Relaxed surfaces of Y2GaSbO7 (Imma)

Miller indices refer to the conventional cell with roughly a = 7.1 Å, b = 7.3 Å, c = 10.2 Å. A slab's termination, or an adsorbate's site, needn't be the most stable one. Unless it was free, the lattice is the bulk crystal's, which may come from another functional.

A (011) slab (4 Ga, 28 O, 4 Sb and 8 Y atoms), relaxed in r2SCAN with the first 19 atoms held:
44
Lattice="7.1486 0 0 3.5743 6.2536 0 0 0 25.6906" pbc="T T F"
O 7.149 4.218 10.389
Sb 3.574 2.115 11.121
Y 7.149 2.115 11.121
Y 5.361 5.242 11.121
Y 8.936 5.242 11.121
O 7.149 0.013 11.853
O 3.574 0.39 12.123
O 2.112 2.99 12.096
O 5.037 2.99 12.096
O 7.149 2.439 13.588
O 5.686 5.048 13.567
O 8.611 5.048 13.567
Y 0 0 14.08
Sb 3.574 0 14.08
Ga 1.787 3.127 14.08
Ga 5.361 3.127 14.08
O 2.112 1.206 14.592
O 5.037 1.206 14.592
O 3.574 3.814 14.571
O 2.052 2.975 7.642
O 5.096 2.975 7.642
O 3.574 0.402 7.727
Sb 3.574 4.163 8.081
Y 7.149 4.22 8.136
Ga 1.86 1.112 8.253
Ga 5.288 1.112 8.253
O 7.149 1.719 8.434
O 5.065 5.43 8.522
O 9.232 5.43 8.522
O 3.574 3.827 10.034
O 2.088 1.237 10.141
O 5.06 1.237 10.141
O 5.706 3.285 16.007
O 8.592 3.285 16.007
O 7.149 5.802 15.986
O 3.574 6.237 16.209
Y 3.574 4.089 16.906
Y 1.783 1.036 17.06
Y 5.365 1.036 17.06
Sb 7.149 4.093 17.156
O 3.574 2.05 17.649
O 5.585 5.057 17.929
O 8.712 5.057 17.929
O 7.149 2.269 17.978

A (031) slab (10 Ga, 70 O, 10 Sb and 20 Y atoms), relaxed in r2SCAN with the first 46 atoms held:
110
Lattice="7.1486 0 0 3.5743 15.6888 0 0 0 28.8656" pbc="T T F"
O 7.149 6.168 11.987
O 3.574 6.62 12.095
Y 0 0 12.387
Sb 3.574 0 12.387
O 2.112 1.31 12.406
O 5.037 1.31 12.406
Y 1.787 7.844 12.387
Y 5.361 7.844 12.387
O 5.686 14.379 12.367
O 8.611 14.379 12.367
O 7.149 9.069 12.679
O 3.574 9.521 12.786
O 1.463 3.77 12.993
O 5.686 3.77 12.993
O 7.149 11.971 13.37
Y 3.574 4.949 13.566
Sb 7.149 4.949 13.566
Ga 5.361 12.793 13.566
Ga 8.936 12.793 13.566
O 3.574 13.615 13.762
O 1.463 6.127 14.14
O 5.686 6.127 14.14
O 3.574 0.376 14.346
O 7.149 0.828 14.454
Y 1.787 2.053 14.746
Y 5.361 2.053 14.746
O 2.112 8.587 14.726
O 5.037 8.587 14.726
Sb 3.574 9.897 14.746
Y 7.149 9.897 14.746
O 5.037 11.207 14.765
O 9.26 11.207 14.765
O 3.574 3.277 15.037
O 7.149 3.729 15.145
O 5.686 13.667 15.351
O 8.611 13.667 15.351
O 3.574 6.179 15.729
Ga 1.787 7.001 15.925
Ga 5.361 7.001 15.925
Y 3.574 14.846 15.925
Sb 7.149 14.846 15.925
O 7.149 7.823 16.121
O 2.112 0.335 16.498
O 5.037 0.335 16.498
O 3.574 10.273 16.705
O 7.149 10.725 16.812
O 4.991 10.187 7.706
O 9.306 10.187 7.706
O 5.144 12.759 7.664
O 9.153 12.759 7.664
Y 7.149 11.274 7.821
Sb 3.574 11.597 7.78
O 7.149 9.176 8.669
O 3.574 7.782 8.773
Ga 5.26 8.708 8.934
Ga 9.038 8.708 8.934
O 3.574 11.929 9.682
O 7.149 12.236 9.715
O 5.699 7.005 9.912
O 8.598 7.005 9.912
O 1.494 4.453 10.01
O 5.655 4.453 10.01
Y 3.574 5.74 10.002
Sb 7.149 5.69 10.091
Y 5.397 13.7 10.113
Y 8.9 13.7 10.113
O 3.574 14.744 10.372
O 7.149 15.17 10.372
O 5.067 9.536 10.653
O 9.23 9.536 10.653
O 7.149 2.163 11.087
O 3.574 3.59 11.219
Sb 3.574 10.744 11.24
Ga 1.715 2.902 11.319
Ga 5.434 2.902 11.319
Y 7.149 10.891 11.452
O 5.049 11.904 11.788
O 9.248 11.904 11.788
O 1.511 2.873 17.027
O 5.637 2.873 17.027
Y 3.574 4.299 17.02
O 1.465 5.434 17.035
O 5.684 5.434 17.035
Sb 7.149 4.156 17.093
Y 5.372 12.016 17.174
Y 8.926 12.016 17.174
O 3.574 13.168 17.291
O 7.149 13.558 17.497
O 2.149 7.863 17.673
O 5 7.863 17.673
O 7.149 0.563 17.934
Ga 1.691 1.326 18.181
Ga 5.458 1.326 18.181
Y 7.149 9.008 18.186
Sb 3.574 9.118 18.417
O 3.574 1.765 18.577
O 5.146 10.256 18.801
O 9.151 10.256 18.801
O 7.149 4.56 18.987
O 3.574 4.84 19.108
Y 1.828 6.314 19.458
Y 5.321 6.314 19.458
O 7.149 7.372 19.671
O 3.574 7.694 19.887
O 1.435 2.133 19.965
O 5.713 2.133 19.965
Y 3.574 3.119 20.377
Sb 7.149 3.395 20.541
O 1.561 4.418 21.148
O 5.588 4.418 21.148

A (010) slab (6 Ga, 42 O, 6 Sb and 12 Y atoms), relaxed in r2SCAN with the first 22 atoms held:
66
Lattice="7.1486 0 0 0 10.1743 0 0 0 24.6774" pbc="T T F"
O 3.574 0.82 11.287
O 0 1.285 11.287
Y 1.787 2.544 11.287
Y 5.361 2.544 11.287
O 3.574 3.803 11.287
O 0 4.267 11.287
O 3.574 6.786 11.287
Ga 1.787 7.631 11.287
Ga 5.361 7.631 11.287
O 0 8.476 11.287
O 1.463 6.366 12.821
O 5.686 6.366 12.821
O 2.112 8.895 12.821
O 5.037 8.895 12.821
Y 0 0 13.106
Sb 3.574 0 13.106
Sb 0 5.087 13.106
Y 3.574 5.087 13.106
O 2.112 1.279 13.39
O 5.037 1.279 13.39
O 1.463 3.808 13.39
O 5.686 3.808 13.39
O 0 2.224 7.381
O 3.574 2.863 7.381
O 0 6.018 7.622
O 3.574 9.243 7.622
O 3.574 6.395 7.747
O 0 8.866 7.747
Ga 1.787 2.544 7.844
Ga 5.361 2.544 7.844
Y 1.787 7.631 7.854
Y 5.361 7.631 7.854
O 2.029 1.221 9.183
O 5.119 1.221 9.183
O 1.545 3.866 9.183
O 5.604 3.866 9.183
Sb 0 5.131 9.353
Sb 3.574 10.131 9.353
Y 3.574 5.253 9.552
Y 0 10.009 9.552
O 1.461 6.37 9.813
O 5.688 6.37 9.813
O 2.113 8.891 9.813
O 5.035 8.891 9.813
O 0 1.679 14.914
Ga 1.787 2.544 14.927
Ga 5.361 2.544 14.927
O 3.574 3.408 14.914
O 0 5.983 14.914
O 3.574 9.278 14.914
O 3.574 6.307 15.004
O 0 8.955 15.004
Y 1.787 7.631 15.145
Y 5.361 7.631 15.145
O 2.155 1.283 16.408
O 4.994 1.283 16.408
O 1.42 3.804 16.408
O 5.729 3.804 16.408
Y 0 0.239 16.588
Y 3.574 4.848 16.588
Sb 0 5.121 16.667
Sb 3.574 10.141 16.667
O 1.543 6.25 17.07
O 5.605 6.25 17.07
O 2.031 9.011 17.07
O 5.118 9.011 17.07
